Relaxed structures from a DFT study of an O vacancy near the interface of amorphous Al2O3 on amorphous InGaZnO4

They can include metastable forms and reference structures, such as a clean host or a free molecule. Learned potentials proposed many of the starting structures, and made any amorphous part.

A periodic cell (Al52Ga20In20O157Zn20), relaxed in r2SCAN:
269
Lattice="11 0 0 0 11 0 0 0 25.6374" pbc="T T T"
O 7.538 9.563 0.141
O 0.188 9.96 0.109
Ga 8.558 3.607 0.388
In 2.585 4.009 0.415
Zn 6.815 0.281 0.572
Zn 3.707 0.577 0.609
Ga 5.672 5.098 1.023
O 3.906 5.572 0.965
In 3.468 7.665 0.983
O 5.807 3.215 1.091
O 8.914 5.268 1.078
O 1.302 7.814 1.132
In 9.348 9.101 1.058
In 10.933 6.153 1.192
O 3.263 9.832 1.481
O 3.135 2.283 1.585
O 0.523 0.89 1.746
O 9.344 2.561 1.666
Zn 0.239 2.857 1.817
Zn 1.389 9.789 1.786
O 5.495 0.363 2.036
O 1.062 4.563 2.099
O 8.78 10.597 2.438
Ga 5.698 2.11 2.521
O 9.625 7.522 2.513
O 6.356 5.621 2.691
O 4.348 7.722 2.934
Zn 8.415 5.833 2.958
Ga 10.352 0.316 3.066
Ga 2.826 2.056 3.387
In 4.245 9.92 3.367
Zn 8.839 2.854 3.527
O 0.375 9.739 3.489
O 7.162 1.97 3.606
O 1.071 6.74 3.662
O 4.579 2.721 3.875
Ga 1.365 4.901 3.944
Zn 5.046 4.754 3.993
Ga 10.737 7.987 3.953
O 2.892 0.386 4.087
O 1.454 2.985 4.144
O 9.35 4.55 4.201
Zn 2.918 7.141 4.167
In 7.462 10.938 4.189
In 6.037 7.403 4.285
O 6.039 9.47 4.28
O 10.046 1.444 4.478
O 3.223 5.186 4.521
O 7.924 6.89 4.959
O 3.017 8.845 5.046
Zn 1.624 10.185 5.008
O 6.246 4.209 5.439
Ga 5.655 2.448 5.514
O 8.78 10.056 5.53
Zn 0.134 2.98 5.638
O 10.664 8.121 5.756
O 6.591 0.953 5.914
O 0.878 4.932 5.853
In 8.314 4.983 5.949
O 5.054 6.836 6.095
In 9.813 0.559 6.502
In 2.807 4.174 6.459
O 4.113 2.406 6.595
In 8.675 8.226 6.607
Zn 0.301 6.548 6.732
O 0.875 10.765 6.722
In 3.86 8.318 6.914
O 9.729 2.673 7.008
Zn 2.708 0.972 7.092
O 1.498 2.591 7.137
O 4.141 10.437 7.293
Zn 5.689 5.473 7.392
O 9.418 6.296 7.381
O 1.756 7.693 7.608
In 6.346 10.857 7.656
O 7.404 4.46 7.775
O 7.019 8.842 7.79
Ga 0.821 9.307 7.896
O 8.424 0.446 8.123
O 4.047 4.568 8.091
In 8.071 2.575 8.481
O 6.059 1.887 8.636
Ga 4.403 2.736 8.569
O 10.123 9.049 8.633
In 0.241 3.076 8.783
Zn 8.519 5.541 9.016
O 4.185 8.348 9.035
O 3.285 1.218 9.115
Ga 3.852 10.254 9.194
O 5.969 6.147 9.292
O 1.948 9.792 9.357
O 10.903 1.168 9.597
O 9.416 3.827 9.635
Zn 2.278 7.62 9.586
In 6.305 8.194 9.661
O 5.632 10.432 9.868
O 1.719 3.891 10.004
In 9.326 10.902 9.962
Zn 1.607 0.539 10.129
Ga 10.018 7.899 10.151
Ga 4.71 5.29 10.307
O 8.351 7.067 10.256
O 4.565 3.416 10.405
O 0.533 6.937 10.427
Zn 6.091 1.313 10.569
O 8.043 1.498 10.591
O 3.224 6.402 10.773
Ga 2.896 2.982 11.186
O 9.827 9.376 11.323
In 9.212 2.848 11.642
In 1.262 5.327 11.604
O 2.177 1.388 11.737
Zn 7.552 6.241 11.95
O 3.366 9.329 11.867
O 5.461 5.923 12.018
Ga 4.232 7.501 11.986
O 5.885 8.498 11.966
O 10.994 3.654 12.2
O 5.201 1.249 12.273
Zn 5 10.344 12.304
O 8.174 4.505 12.436
O 2.848 4.199 12.552
O 10.112 1.139 12.833
Ga 0.943 1.28 13.077
Ga 9.811 8.901 13.098
O 8.308 7.735 13.227
Ga 2.278 9.076 13.343
Zn 4.369 4.901 13.397
O 3.276 7.316 13.537
O 0.553 8.215 13.486
Ga 5.892 2.056 13.732
O 0.648 5.516 13.739
Ga 6.688 8.444 13.728
O 7.74 2.17 13.878
Al 0.024 3.915 13.945
O 1.49 10.728 13.921
O 5.876 3.871 14.064
Al 7.779 4.027 14.08
O 6.249 10.191 14.068
O 0.985 2.52 14.434
O 9.537 9.921 14.595
Al 0.672 6.914 14.708
In 9.281 1.04 14.805
O 9.497 3.761 14.884
O 7.508 5.548 15.057
O 5.737 7.602 15.201
O 3.056 9.189 15.163
Al 3.658 7.482 15.343
O 5.3 1.449 15.432
O 4.142 5.668 15.381
Al 1.879 10.406 15.632
O 10.228 7.186 15.669
Al 6.158 10.92 15.66
Al 5.854 5.632 15.799
O 2 6.726 15.818
O 3.076 3.341 15.909
Al 9.859 8.941 16.032
Al 2.518 5.009 16.146
Al 8.642 6.47 16.098
Al 1.427 2.454 16.187
O 7.801 0.25 16.259
O 2.25 0.896 16.409
O 8.212 8.248 16.352
Al 4.6 2.725 16.505
O 0.715 4.196 16.45
O 0.47 9.638 16.472
O 10.515 1.795 16.571
Al 9.855 3.528 16.709
O 5.749 4.081 16.821
Al 6.508 8.232 16.845
O 5.49 9.761 16.8
O 8.918 5.08 17.211
O 8.058 2.738 17.298
O 6.673 6.418 17.326
O 4.013 7.642 17.371
Al 7.289 4.261 17.642
Al 7.896 1.084 17.799
O 2.63 5.168 17.922
O 4.295 1.919 18.04
Al 4.274 9.256 17.977
O 2.806 10.108 17.964
O 1.548 2.484 18.166
Al 1.02 9.559 18.196
Al 2.659 0.978 18.254
Al 2.757 6.843 18.347
Al 1.115 4.273 18.476
O 10.261 3.449 18.562
O 1.391 7.889 18.574
O 6.746 8.576 18.628
O 6.463 0.505 18.721
Al 10.835 1.734 18.685
O 10.236 9.08 18.712
O 0.11 5.725 18.806
O 0.845 0.194 18.909
O 9.22 0.687 18.898
Al 7.214 6.857 19.061
Al 9.464 5.049 19.18
O 8.945 6.846 19.234
Al 10.709 7.393 19.246
O 7.437 4.799 19.319
Al 5.122 1.491 19.584
Al 6.411 10.015 19.726
Al 9.363 10.145 19.786
O 4.724 9.253 19.929
O 3.493 0.718 20.001
O 3.43 6.702 20.018
O 1.774 4.223 20.296
O 6.022 6.546 20.344
O 6.046 2.879 20.36
O 0.328 1.884 20.517
Al 6.183 4.713 20.708
O 7.863 9.677 20.664
Al 0.796 0.177 20.777
O 1.829 9.671 20.771
O 9.784 4.816 20.915
Al 2.86 5.38 21.015
O 0.042 7.447 20.993
Al 4.686 7.5 21.012
Al 3.522 10.206 21.05
O 5.934 0.431 21.111
O 10.218 10.473 21.257
Al 1.206 3.015 21.448
O 4.361 4.54 21.544
Al 6.895 1.938 21.669
Al 0.059 5.793 21.802
Al 1.516 8.161 21.802
O 8.443 2.675 22.145
O 1.837 6.305 22.128
O 3.517 8.5 22.053
O 7.159 4.953 22.235
O 2.639 2.455 22.41
Al 8.898 4.411 22.401
Al 7.783 9.966 22.4
O 1.048 0.384 22.549
O 0.445 4.042 22.636
O 3.863 10.994 22.677
Al 4.128 3.299 22.788
O 5.075 6.787 22.789
O 7.546 0.619 22.98
O 5.644 2.338 22.957
Al 10.616 10.31 23.035
O 9.749 6.003 23.056
Al 5.548 0.323 23.188
O 9.09 9.182 23.235
O 6.212 9.552 23.175
Al 2.489 0.885 23.308
O 0.651 8.827 23.264
Al 6.441 5.909 23.536
Al 4.005 7.895 23.688
Al 8.729 1.834 23.764
Al 9.247 7.483 23.798
O 7.506 7.22 24.101
O 10.076 0.718 24.183
O 9.383 3.632 24.236
Al 0.149 3.968 24.348
O 4.032 3.41 24.54
O 2.579 7.871 24.627
Al 6.601 8.637 24.668
O 5.314 0.84 24.945
Al 5.746 2.748 24.927
O 6.328 4.785 24.893
O 2.195 0.574 24.967
Al 0.911 8.377 25.015
O 7.55 2.188 25.145
O 5.046 8.091 25.146
O 0.988 5.245 25.169
O 10.182 7.631 25.275
O 0.688 2.649 25.382
Al 0.484 0.814 25.505

A periodic cell (Al52Ga20In20O157Zn20, charge +2), relaxed in HSE06:
269
Lattice="11 0 0 0 11 0 0 0 25.6374" pbc="T T T"
Al 0.874 0.751 0.237
O 7.652 9.556 0.182
O 0.337 10.017 0.238
Ga 8.323 3.716 0.312
Zn 6.926 0.308 0.577
In 2.68 4.021 0.592
O 5.784 7.285 0.678
Zn 3.818 0.513 0.785
O 9.044 5.287 1.055
Ga 5.77 5.375 1.098
In 10.99 6.104 1.103
In 3.671 7.572 1.111
O 1.419 7.679 1.095
In 9.434 9.091 1.119
O 5.874 3.245 1.182
O 3.921 5.469 1.341
O 3.065 2.214 1.616
O 9.072 2.647 1.645
Zn 10.955 2.902 1.64
O 3.354 9.749 1.614
Zn 1.511 9.488 1.935
O 0.611 1.021 1.987
O 5.586 0.339 2.075
O 0.957 4.459 2.181
O 9.716 7.497 2.531
Ga 5.814 2.088 2.553
O 8.932 10.534 2.595
O 6.457 5.585 2.879
Zn 8.504 5.748 2.914
O 4.396 7.713 3.127
Ga 10.482 0.276 3.229
Ga 2.865 1.986 3.417
O 0.471 9.663 3.549
In 4.384 9.885 3.47
Zn 8.831 2.79 3.564
O 1.168 6.706 3.705
O 7.16 1.898 3.79
O 4.63 2.651 3.877
Zn 5.058 4.672 4
Ga 1.399 4.854 3.968
Ga 10.801 7.9 3.988
O 2.987 0.318 4.123
O 9.285 4.502 4.256
Zn 2.986 7.095 4.322
In 6.136 7.366 4.313
O 6.208 9.438 4.293
O 1.688 2.976 4.366
In 7.624 10.906 4.377
O 10.083 1.439 4.575
O 3.257 5.151 4.574
Zn 1.72 10.131 5.039
O 7.981 6.933 5.09
O 3.099 8.816 5.174
Ga 5.713 2.343 5.508
O 6.214 4.141 5.528
Zn 0.113 2.863 5.639
O 0.844 4.834 5.849
O 10.723 8.047 5.776
O 8.921 10.104 5.772
O 6.645 0.881 6.049
In 8.274 5.003 5.965
O 5.134 6.808 6.112
In 2.781 3.954 6.322
O 4.125 2.252 6.557
Zn 0.326 6.448 6.727
In 8.773 8.209 6.709
O 0.962 10.675 6.746
In 9.92 0.48 6.92
In 3.973 8.25 6.982
Zn 2.763 0.844 7.119
O 9.727 2.583 7.117
O 1.486 2.485 7.176
Zn 5.641 5.328 7.352
O 9.452 6.22 7.396
O 4.224 10.327 7.415
O 1.837 7.562 7.59
O 7.444 4.42 7.796
O 7.049 8.799 7.82
Ga 0.881 9.157 7.828
In 6.383 10.816 7.789
O 3.968 4.454 7.977
O 8.403 0.395 8.421
In 8.047 2.561 8.539
Ga 4.357 2.678 8.506
O 10.174 8.867 8.468
O 6.03 1.893 8.639
In 0.222 3.041 8.756
Zn 8.562 5.499 9.019
O 3.313 1.146 9.101
O 4.234 8.235 9.093
O 10.897 1.013 9.279
O 5.922 6.051 9.264
O 1.943 9.688 9.31
Ga 3.859 10.112 9.313
Zn 2.234 7.488 9.551
In 6.336 8.078 9.617
O 9.47 3.824 9.69
Zn 1.604 0.508 9.941
O 5.652 10.388 9.943
O 1.599 3.899 10.034
Ga 9.979 7.917 10.067
O 8.309 7.057 10.217
Ga 4.676 5.261 10.315
In 9.332 0.191 10.38
O 4.483 3.405 10.37
O 0.457 6.905 10.412
Zn 5.988 1.411 10.547
O 7.918 1.75 10.648
O 3.175 6.348 10.792
Ga 2.834 3.006 11.156
O 9.689 9.347 11.245
O 2.106 1.391 11.572
In 1.134 5.275 11.604
O 3.395 9.373 11.572
In 9.139 3.014 11.719
Ga 4.232 7.489 11.913
O 5.401 5.905 12.011
Zn 7.533 6.346 11.983
O 5.883 8.443 11.991
Zn 5.107 10.311 12.14
O 10.043 0.927 12.333
O 5.197 1.218 12.264
O 0.03 3.434 12.387
O 8.198 4.657 12.509
O 2.763 4.173 12.573
Ga 0.778 1.372 12.797
Ga 2.144 9.151 12.915
Ga 9.73 8.971 13.055
O 8.273 7.794 13.249
Zn 4.396 4.75 13.347
O 0.489 8.28 13.311
O 3.211 7.646 13.433
O 0.347 5.589 13.544
Ga 6.023 1.97 13.668
O 1.547 10.733 13.656
O 7.889 2.19 13.753
Ga 6.659 8.48 13.791
O 5.922 3.774 13.981
O 6.359 10.259 14.033
Al 7.735 4.096 14.113
Al -0.001 3.943 14.155
O 0.513 2.129 14.45
Al 0.558 6.969 14.536
O 9.559 10.012 14.561
In 9.407 1.123 14.791
O 9.37 3.833 14.964
O 7.412 5.623 15.081
O 4.104 5.693 15.182
Al 3.572 7.48 15.191
O 5.674 7.652 15.197
O 5.415 1.48 15.388
O 3.132 9.335 15.357
Al 1.779 10.504 15.381
O 1.938 6.729 15.558
O 10.188 7.286 15.584
Al 6.322 10.986 15.633
O 3.064 3.316 15.718
O 0.751 4.213 15.849
Al 5.768 5.808 15.833
Al 2.459 4.995 15.943
Al 8.624 6.54 16.034
Al 1.356 2.461 16.104
Al 9.82 9.025 16.058
O 7.93 0.384 16.239
O 2.176 0.904 16.304
O 8.162 8.296 16.316
O 0.475 9.72 16.315
Al 4.614 2.785 16.368
O 10.429 1.906 16.657
O 5.585 9.824 16.72
Al 9.642 3.56 16.77
O 5.673 4.206 16.772
Al 3.912 9.413 16.939
Al 6.516 8.307 16.985
O 3.915 7.661 17.145
O 8.872 5.217 17.238
O 7.973 2.914 17.36
O 6.578 6.502 17.41
Al 7.174 4.465 17.68
O 2.466 5.221 17.714
Al 7.927 1.224 17.793
O 4.256 1.976 17.883
O 1.526 2.607 18.013
Al 1.033 9.663 18.033
O 2.849 10.196 17.983
Al 2.633 1.053 18.163
Al 2.667 6.901 18.171
O 1.344 7.994 18.429
O 10.312 3.583 18.515
O 10.177 9.155 18.482
O 6.479 0.644 18.601
Al 10.851 1.812 18.64
Al 1.147 4.33 18.612
O 6.842 8.665 18.721
O 0.869 0.252 18.808
O 0.14 5.806 18.841
O 9.27 0.828 18.859
Al 9.468 5.158 19.184
Al 7.221 6.935 19.192
Al 10.725 7.505 19.22
O 8.968 6.932 19.309
Al 5.078 1.662 19.437
O 7.369 4.95 19.372
Al 6.407 10.184 19.702
Al 9.424 10.257 19.659
O 3.345 6.701 19.808
O 3.321 1.007 19.918
O 4.849 9.369 20.146
O 1.865 4.228 20.296
O 0.447 1.915 20.445
O 5.88 3.016 20.378
O 5.96 6.665 20.463
Al 4.56 7.715 20.596
Al 1.001 0.211 20.692
O 7.934 10.104 20.657
O 5.618 0.573 20.836
Al 6.11 4.808 20.823
O 9.764 4.812 20.902
O 0.16 7.53 20.947
O 2.129 9.775 20.861
Al 3.783 10.592 20.923
Al 2.869 5.483 21.011
O 10.477 10.33 21.034
Al 1.294 3.007 21.465
O 4.334 4.729 21.643
Al 6.491 1.909 21.747
Al 0.029 5.837 21.784
Al 1.692 8.168 21.771
O 3.595 8.052 22.04
O 8.149 2.556 22.106
O 1.774 6.251 22.136
O 7.182 5.014 22.294
Al 8.861 4.331 22.355
Al 8.286 10.359 22.392
O 2.694 2.532 22.533
O 1.056 0.468 22.559
O 0.387 3.942 22.61
O 3.891 10.971 22.71
Al 10.762 10.199 22.82
O 6.921 0.304 22.963
Al 4.101 3.536 22.956
O 9.229 9.014 22.982
O 5.599 2.627 23.104
O 9.787 5.975 23.068
O 9.474 0.415 23.34
Al 2.524 0.911 23.331
O 0.886 8.855 23.284
Al 8.572 1.871 23.69
O 5.05 6.42 23.74
Al 4.174 7.873 23.669
Al 5.362 10.858 23.676
Al 6.621 5.801 23.774
Al 9.313 7.47 23.795
O 9.283 3.567 24.129
O 5.442 9.133 24.114
O 7.631 7.192 24.24
Al 0.092 3.745 24.303
O 4.057 3.566 24.72
O 2.897 8.101 24.811
O 2.384 0.596 25.023
Al 5.718 2.737 25.006
Al 1.108 8.438 25.034
O 5.245 0.884 25.101
O 7.524 2.025 25.134
O 6.734 4.645 25.139
O 0.997 4.906 25.243
O 10.326 7.714 25.248
Al 6.615 8.291 25.176
O 0.309 2.295 25.286

A periodic cell (Al52Ga20In20O157Zn20), relaxed in HSE06:
269
Lattice="11 0 0 0 11 0 0 0 25.6374" pbc="T T T"
O 0.277 9.923 0.219
Ga 8.34 3.702 0.293
O 7.611 9.487 0.315
In 2.582 3.964 0.484
O 5.631 7.159 0.451
Zn 6.87 0.231 0.673
Zn 3.572 0.559 0.675
O 8.993 5.292 1.039
Ga 5.684 5.312 1.083
In 10.972 6.134 1.127
In 3.585 7.543 1.056
O 1.433 7.719 1.071
In 9.452 9.088 1.104
O 5.889 3.267 1.207
O 3.831 5.417 1.289
O 3.087 2.236 1.623
O 9.094 2.656 1.638
Zn -0.001 2.881 1.635
O 3.369 9.794 1.551
O 0.41 0.95 1.739
Zn 1.493 9.672 1.804
O 0.927 4.477 2.171
O 5.738 0.312 2.278
O 9.713 7.492 2.515
Ga 5.84 2.107 2.579
O 8.867 10.523 2.599
O 6.411 5.624 2.84
Zn 8.467 5.752 2.893
O 4.394 7.729 3.046
Ga 10.433 0.294 3.143
Ga 2.899 2.026 3.422
In 4.349 9.903 3.427
O 0.467 9.702 3.482
Zn 8.878 2.817 3.553
O 1.164 6.721 3.666
O 7.185 1.994 3.834
O 4.644 2.676 3.89
Ga 1.402 4.874 3.945
Ga 10.818 7.941 3.941
Zn 5.058 4.694 3.997
O 2.947 0.34 4.084
O 9.287 4.541 4.245
O 1.688 3.002 4.342
Zn 2.98 7.119 4.253
In 6.095 7.379 4.318
In 7.516 10.916 4.289
O 6.108 9.438 4.396
O 10.138 1.448 4.537
O 3.259 5.178 4.551
Zn 1.679 10.154 5.01
O 7.947 6.946 5.071
O 3.063 8.832 5.115
Ga 5.746 2.392 5.524
O 6.218 4.195 5.521
Zn 0.147 2.899 5.647
O 10.701 8.08 5.725
O 8.838 10.108 5.696
O 0.869 4.88 5.839
O 6.676 0.921 6.046
In 8.271 5.03 5.956
O 5.097 6.829 6.11
In 2.803 4.009 6.333
O 4.153 2.3 6.56
Zn 0.336 6.508 6.707
In 8.763 8.231 6.679
O 0.925 10.714 6.725
In 9.863 0.507 6.766
In 3.938 8.297 6.939
Zn 2.767 0.906 7.095
O 9.756 2.592 7.087
O 1.508 2.522 7.165
O 4.221 10.383 7.316
Zn 5.648 5.389 7.389
O 9.457 6.252 7.367
O 1.826 7.639 7.579
O 7.446 4.445 7.787
O 7.068 8.806 7.833
In 6.445 10.828 7.767
Ga 0.882 9.236 7.861
O 3.989 4.484 7.973
O 8.472 0.425 8.393
In 8.073 2.573 8.531
Ga 4.393 2.715 8.532
O 10.178 8.899 8.463
O 6.064 1.911 8.663
In 0.255 3.039 8.784
Zn 8.573 5.528 9.004
O 4.229 8.317 9.048
O 3.33 1.163 9.088
Ga 3.904 10.208 9.198
O 5.911 6.095 9.287
O 1.989 9.738 9.322
O 10.961 1.063 9.42
O 9.461 3.829 9.637
Zn 2.261 7.577 9.567
In 6.31 8.131 9.654
O 5.681 10.416 9.86
O 1.649 3.915 10.011
Zn 1.66 0.507 10.054
Ga 9.987 7.94 10.057
O 8.326 7.077 10.202
In 9.387 0.211 10.417
O 4.488 3.423 10.366
Ga 4.686 5.284 10.367
O 0.475 6.944 10.384
Zn 6.033 1.347 10.579
O 7.967 1.716 10.671
O 3.197 6.407 10.767
Ga 2.835 3.022 11.183
O 9.735 9.368 11.26
In 1.184 5.346 11.604
O 2.141 1.402 11.654
In 9.159 3.047 11.703
O 3.379 9.351 11.847
O 5.41 5.922 12.03
Zn 7.49 6.338 11.955
Ga 4.205 7.509 11.985
O 5.889 8.46 11.965
O 5.201 1.223 12.284
O 10.961 3.676 12.277
O 8.076 4.614 12.443
Zn 5.006 10.323 12.366
O 10.086 1.023 12.517
O 2.808 4.237 12.529
Ga 0.897 1.24 12.979
Ga 9.78 8.902 13.056
O 8.273 7.763 13.21
Ga 2.268 9.112 13.322
Zn 4.331 4.883 13.437
O 0.521 8.269 13.4
O 3.237 7.349 13.512
O 0.555 5.613 13.622
Ga 5.916 2.025 13.733
O 7.78 2.188 13.787
Ga 6.663 8.437 13.787
O 1.477 10.743 13.89
O 5.857 3.828 14.024
Al 0.051 3.995 14.079
Al 7.717 4.072 14.081
O 6.243 10.194 14.074
O 0.889 2.44 14.32
O 9.467 9.96 14.514
Al 0.622 6.978 14.63
In 9.288 1.069 14.742
O 9.408 3.848 14.828
O 7.414 5.567 15.077
O 3.045 9.222 15.101
O 5.702 7.593 15.216
O 4.086 5.674 15.341
Al 3.595 7.496 15.335
O 5.312 1.447 15.427
O 10.167 7.243 15.572
Al 1.881 10.426 15.647
O 1.935 6.748 15.723
Al 6.185 10.925 15.684
O 3.031 3.361 15.845
Al 5.772 5.669 15.849
O 0.638 4.234 16.024
Al 8.622 6.477 16.039
Al 9.769 8.983 15.979
Al 1.351 2.486 16.076
Al 2.416 5.024 16.074
O 7.84 0.29 16.216
O 2.186 0.972 16.334
O 8.142 8.235 16.301
O 10.46 1.86 16.409
O 0.382 9.673 16.364
Al 4.537 2.721 16.48
Al 9.78 3.562 16.65
O 5.686 4.078 16.81
O 5.508 9.745 16.778
Al 6.468 8.204 16.903
O 8.053 2.829 17.188
O 8.903 5.142 17.194
O 3.916 7.663 17.262
O 6.591 6.382 17.383
Al 7.242 4.325 17.616
Al 7.934 1.186 17.737
O 2.655 10.117 17.687
O 2.462 5.195 17.828
Al 4.152 9.308 17.837
O 4.202 1.882 18
O 1.48 2.557 18.082
Al 0.918 9.551 18.073
Al 2.563 0.99 18.189
Al 2.714 6.86 18.353
O 10.269 3.485 18.496
O 1.295 7.902 18.518
O 6.495 0.657 18.603
O 10.154 9.09 18.6
Al 10.867 1.792 18.734
Al 1.156 4.295 18.676
O 6.786 8.53 18.66
O 9.304 0.818 18.79
O 0.846 0.182 18.858
O 0.087 5.698 18.946
Al 7.175 6.824 19.117
Al 9.416 5.014 19.215
Al 10.636 7.403 19.228
O 7.406 4.71 19.331
O 8.907 6.794 19.261
Al 5.024 1.476 19.545
O 4.658 9.61 19.487
Al 6.397 10.101 19.554
Al 9.464 10.294 19.687
O 3.399 6.705 19.905
O 3.239 0.8 20.013
O 1.892 4.249 20.375
O 0.46 1.904 20.495
O 5.895 2.825 20.485
O 6.092 6.452 20.481
O 7.934 10.071 20.478
Al 1.054 0.174 20.729
Al 6.152 4.636 20.809
O 5.67 0.354 20.904
O 2.038 9.609 20.884
O 9.713 4.682 20.957
Al 2.964 5.542 21.04
O 10.923 7.434 20.987
Al 3.786 10.225 20.984
O 10.448 10.402 21.099
Al 1.323 3.008 21.491
Al 5.691 7.733 21.616
O 4.38 4.633 21.707
Al 1.385 8.147 21.707
Al 6.606 1.692 21.776
Al 0.014 5.744 21.79
O 4.157 8.612 21.916
O 1.81 6.399 22.114
Al 7.596 9.554 22.146
O 8.249 2.366 22.214
Al 8.844 4.175 22.415
O 7.171 4.852 22.352
O 1.049 0.417 22.541
O 2.684 2.474 22.541
O 0.466 4.023 22.627
O 3.904 10.982 22.791
Al 4.156 3.356 22.907
Al 10.598 10.276 22.886
O 7.115 0.169 23.042
O 9.095 9.113 23.03
O 5.598 2.337 23.134
O 9.793 5.949 23.103
O 5.281 6.82 23.218
Al 2.494 0.859 23.315
O 0.703 8.833 23.266
Al 4.189 8.21 23.623
Al 5.412 0.012 23.719
Al 6.638 5.818 23.744
Al 8.605 1.622 23.808
Al 9.33 7.489 23.771
O 9.996 0.554 24.165
O 9.308 3.538 24.176
Al 0.086 3.936 24.316
O 7.658 7.173 24.294
O 5.423 9.305 24.344
O 4.092 3.554 24.667
O 2.85 8.093 24.686
O 2.149 0.557 24.976
Al 5.731 2.723 25.043
Al 1.047 8.405 24.995
O 6.629 4.631 25.075
O 5.212 0.906 25.248
O 7.508 2 25.18
O 1.012 5.132 25.2
Al 6.607 8.288 25.199
O 0.566 2.584 25.338
O 10.295 7.668 25.253
Al 0.439 0.76 25.495
